Relaxed structures: Fm-3m AgBr(100) on Fm-3m PbS(100)

1 cell of AgBr(100) on 1 of PbS(100), with [01-1] along [011]; the film is strained by +3.6% and +3.6% in the plane and −3.0% along its normal. The learned potential PET-MAD placed the film on the substrate, for up to three pairs of terminations. DFT then relaxed up to 6 Å on each side of the interface, with the rest of the substrate held and the rest of the film rigid, and the same atoms of each slab alone.

The interface (8 Ag, 8 Br, 8 Pb and 8 S atoms), relaxed in r2SCAN+rVV10:
32
Lattice="4.2033 0 0 0 4.2033 0 0 0 57.6" pbc="T T F"
S 0.006 0.008 7.214
Pb 2.106 2.104 7.167
S 2.107 2.099 9.945
Pb 0.003 4.201 9.989
S 0 0 13.098
Pb 2.102 2.102 13.098
Pb 0 0 16.07
S 2.102 2.102 16.07
S 0 0 19.042
Pb 2.102 2.102 19.042
Pb 0 0 22.014
S 2.102 2.102 22.014
Pb 2.101 2.092 25.018
S 0.001 4.19 25.006
Pb 0.002 4.198 27.918
S 2.109 2.081 27.982
Ag 2.106 2.088 30.597
Br 0.016 4.182 30.959
Br 2.104 2.106 33.553
Ag 4.166 0.083 33.689
Ag 2.19 1.922 36.39
Br 0.088 4.023 36.39
Br 2.19 1.922 39.175
Ag 0.088 4.023 39.175
Ag 2.19 1.922 41.96
Br 0.088 4.023 41.96
Br 2.19 1.922 44.745
Ag 0.088 4.023 44.745
Br 0.094 4.035 47.479
Ag 2.206 1.936 47.637
Ag 0.095 4.035 50.205
Br 2.19 1.933 50.433

The strained slab of Fm-3m AgBr(100) alone (8 Ag and 8 Br atoms), relaxed in r2SCAN+rVV10:
16
Lattice="4.2033 0 0 0 4.2033 0 0 0 33.6" pbc="T T F"
Br 0.092 0.443 6.944
Ag 2.193 3.021 7.484
Ag 0.092 3.946 9.696
Br 2.194 1.829 9.902
Ag 2.19 1.922 12.623
Br 0.088 4.023 12.623
Br 2.19 1.922 15.408
Ag 0.088 4.023 15.408
Ag 2.19 1.922 18.193
Br 0.088 4.023 18.193
Br 2.19 1.922 20.978
Ag 0.088 4.023 20.978
Br 0.094 4.035 23.712
Ag 2.206 1.936 23.87
Ag 0.095 4.035 26.438
Br 2.19 1.933 26.666
